Relaxed structures: SeS

Biaxial strain was applied to SeS in the (001) plane. Positive strain is tensile. Indices refer to the conventional cell of the ordered crystal (P1). On the hexagonal axes of the simpler crystal in which S and Se aren't told apart, (001) is of the type {0001}. The atoms and the rest of the lattice relaxed, so that the only stress is the imposed one.

SeS (P1), relaxed in rev-vdW-DF2 (VASP) (doubtful: two programs disagree under rev-vdW-DF2):
6
Lattice="1.8694 -3.6124 -0.0006 -4.1847 0.0012 0.0008 -0.1386 0.0431 -9.621" pbc="T T T"
S -2.367 -2.075 -7.998
S 0.531 -2.8 -6.537
Se -4.186 -0.103 -4.912
S -2.291 -2.105 -3.306
Se 0.44 -2.841 -1.707
Se -4.114 -0.131 -0.004

SeS (P1), relaxed in r2SCAN+D3(BJ) (VASP) (doubtful: two programs disagree under rev-vdW-DF2):
6
Lattice="1.9949 -3.8175 -0.0158 -4.3623 0.0548 0.0381 -0.0593 0.0509 -9.3987" pbc="T T T"
Se -4.375 0.044 -9.358
S -2.399 -2.193 -7.788
S 0.689 -2.961 -6.393
Se -0.004 -0.051 -4.799
S -2.35 -2.24 -3.207
Se 0.593 -2.998 -1.68

SeS (P1), +1% biaxial strain in the (001) plane, relaxed in HSE06+D3 (VASP):
6
Lattice="2.1506 -4.1183 -0.0223 -4.7004 0.0604 0.0471 -0.0443 0.0492 -9.224" pbc="T T T"
Se -2.577 -4.005 -9.197
S -2.609 -2.436 -7.646
S 0.82 -3.203 -6.275
Se -0.039 0.013 -4.71
S -2.556 -2.482 -3.141
Se 0.73 -3.24 -1.652

SeS (P1), +1% biaxial strain in the (001) plane, relaxed in rev-vdW-DF2 (VASP) (doubtful: it relaxed to a cell whose proportions differ from the given one's by over 8%):
6
Lattice="1.8878 -3.6488 -0.0015 -4.2265 0.001 0.0026 -0.136 0.0435 -9.5806" pbc="T T T"
S -2.392 -2.103 -7.964
S 0.545 -2.829 -6.509
Se -4.231 -0.097 -4.889
S -2.316 -2.134 -3.291
Se 0.455 -2.87 -1.7
Se -4.158 -0.124 -0.002

SeS (P1), +1% biaxial strain in the (001) plane, relaxed in r2SCAN+D3(BJ) (VASP) (doubtful: it relaxed to a cell whose proportions differ from the given one's by over 8%):
6
Lattice="2.0135 -3.854 -0.0167 -4.4066 0.0534 0.0399 -0.0577 0.0511 -9.3712" pbc="T T T"
Se -4.421 0.05 -9.329
S -2.428 -2.222 -7.765
S 0.703 -2.99 -6.375
Se -0.007 -0.045 -4.785
S -2.377 -2.271 -3.197
Se 0.607 -3.027 -1.676

SeS (P1), +2% biaxial strain in the (001) plane, relaxed in HSE06+D3 (VASP):
6
Lattice="2.1719 -4.1591 -0.0245 -4.7469 0.061 0.0505 -0.0392 0.0481 -9.2138" pbc="T T T"
Se -2.601 -4.039 -9.186
S -2.634 -2.469 -7.636
S 0.84 -3.236 -6.27
Se -0.04 0.02 -4.703
S -2.585 -2.514 -3.135
Se 0.748 -3.273 -1.652

SeS (P1), +2% biaxial strain in the (001) plane, relaxed in rev-vdW-DF2 (VASP) (doubtful: it relaxed to a cell whose proportions differ from the given one's by over 8%):
6
Lattice="1.9065 -3.685 -0.0026 -4.2683 0.001 0.0046 -0.1331 0.0434 -9.5438" pbc="T T T"
S -2.417 -2.132 -7.933
S 0.559 -2.859 -6.484
Se -4.276 -0.091 -4.868
S -2.341 -2.162 -3.277
Se 0.471 -2.899 -1.694
Se -4.202 -0.117 0

SeS (P1), +2% biaxial strain in the (001) plane, relaxed in r2SCAN+D3(BJ) (VASP) (doubtful: it relaxed to a cell whose proportions differ from the given one's by over 8%):
6
Lattice="2.0334 -3.8922 -0.0184 -4.4502 0.0539 0.0437 -0.052 0.0515 -9.3468" pbc="T T T"
Se -4.461 0.058 -9.301
S -2.451 -2.251 -7.743
S 0.721 -3.02 -6.359
Se -0.008 -0.039 -4.772
S -2.403 -2.3 -3.185
Se 0.624 -3.058 -1.673

SeS (P1), +3% biaxial strain in the (001) plane, relaxed in HSE06+D3 (VASP) (doubtful: two programs disagree under rev-vdW-DF2):
6
Lattice="2.1932 -4.1999 -0.0268 -4.7935 0.0616 0.0544 -0.0329 0.0474 -9.2044" pbc="T T T"
Se -2.624 -4.072 -9.174
S -2.659 -2.501 -7.627
S 0.86 -3.268 -6.266
Se 2.152 -4.172 -4.725
S -2.613 -2.547 -3.128
Se 0.765 -3.308 -1.653

SeS (P1), +3% biaxial strain in the (001) plane, relaxed in rev-vdW-DF2 (VASP) (doubtful: two programs disagree under rev-vdW-DF2):
6
Lattice="1.9252 -3.7211 -0.0036 -4.3102 0.001 0.0067 -0.1299 0.0436 -9.51" pbc="T T T"
S -2.441 -2.16 -7.905
S 0.574 -2.888 -6.462
Se -0.01 -0.086 -4.855
S -2.366 -2.191 -3.264
Se 0.486 -2.927 -1.688
Se -4.247 -0.11 0.002

SeS (P1), +3% biaxial strain in the (001) plane, relaxed in r2SCAN+D3(BJ) (VASP) (doubtful: two programs disagree under rev-vdW-DF2):
6
Lattice="2.0534 -3.9304 -0.0203 -4.4939 0.0544 0.048 -0.0454 0.0519 -9.3249" pbc="T T T"
Se -4.501 0.066 -9.275
S -2.474 -2.28 -7.722
S 0.74 -3.05 -6.346
Se -0.009 -0.032 -4.76
S -2.428 -2.33 -3.174
Se 0.64 -3.088 -1.67

SeS (P1), +3% biaxial strain in the (001) plane, other dimensions held, relaxed in HSE06+D3 (VASP):
6
Lattice="2.1932 -4.1999 -0.0229 -4.7935 0.0616 0.0512 -0.0418 0.0532 -9.2339" pbc="T T T"
Se -2.635 -4.065 -9.203
S -2.667 -2.497 -7.651
S 0.855 -3.262 -6.282
Se 2.146 -4.167 -4.739
S -2.615 -2.547 -3.139
Se 0.767 -3.308 -1.655

SeS (P1), +3% biaxial strain in the (001) plane, other dimensions held, relaxed in rev-vdW-DF2 (VASP) (doubtful: it relaxed to a cell whose proportions differ from the given one's by over 8%):
6
Lattice="1.9252 -3.7211 -0.0005 -4.3102 0.001 0.0006 -0.1432 0.0446 -9.6206" pbc="T T T"
S -2.457 -2.165 -7.999
S 0.571 -2.887 -6.534
Se -4.33 -0.077 -4.912
S -2.373 -2.197 -3.307
Se 0.493 -2.928 -1.705
Se -4.252 -0.104 -0.005

SeS (P1), +3% biaxial strain in the (001) plane, other dimensions held, relaxed in r2SCAN+D3(BJ) (VASP) (doubtful: it relaxed to a cell whose proportions differ from the given one's by over 8%):
6
Lattice="2.0533 -3.9304 -0.0161 -4.4938 0.0544 0.0383 -0.0656 0.0518 -9.3993" pbc="T T T"
Se -4.526 0.069 -9.359
S -2.493 -2.284 -7.79
S 0.73 -3.05 -6.392
Se -0.021 -0.027 -4.8
S -2.435 -2.334 -3.208
Se 0.642 -3.09 -1.68
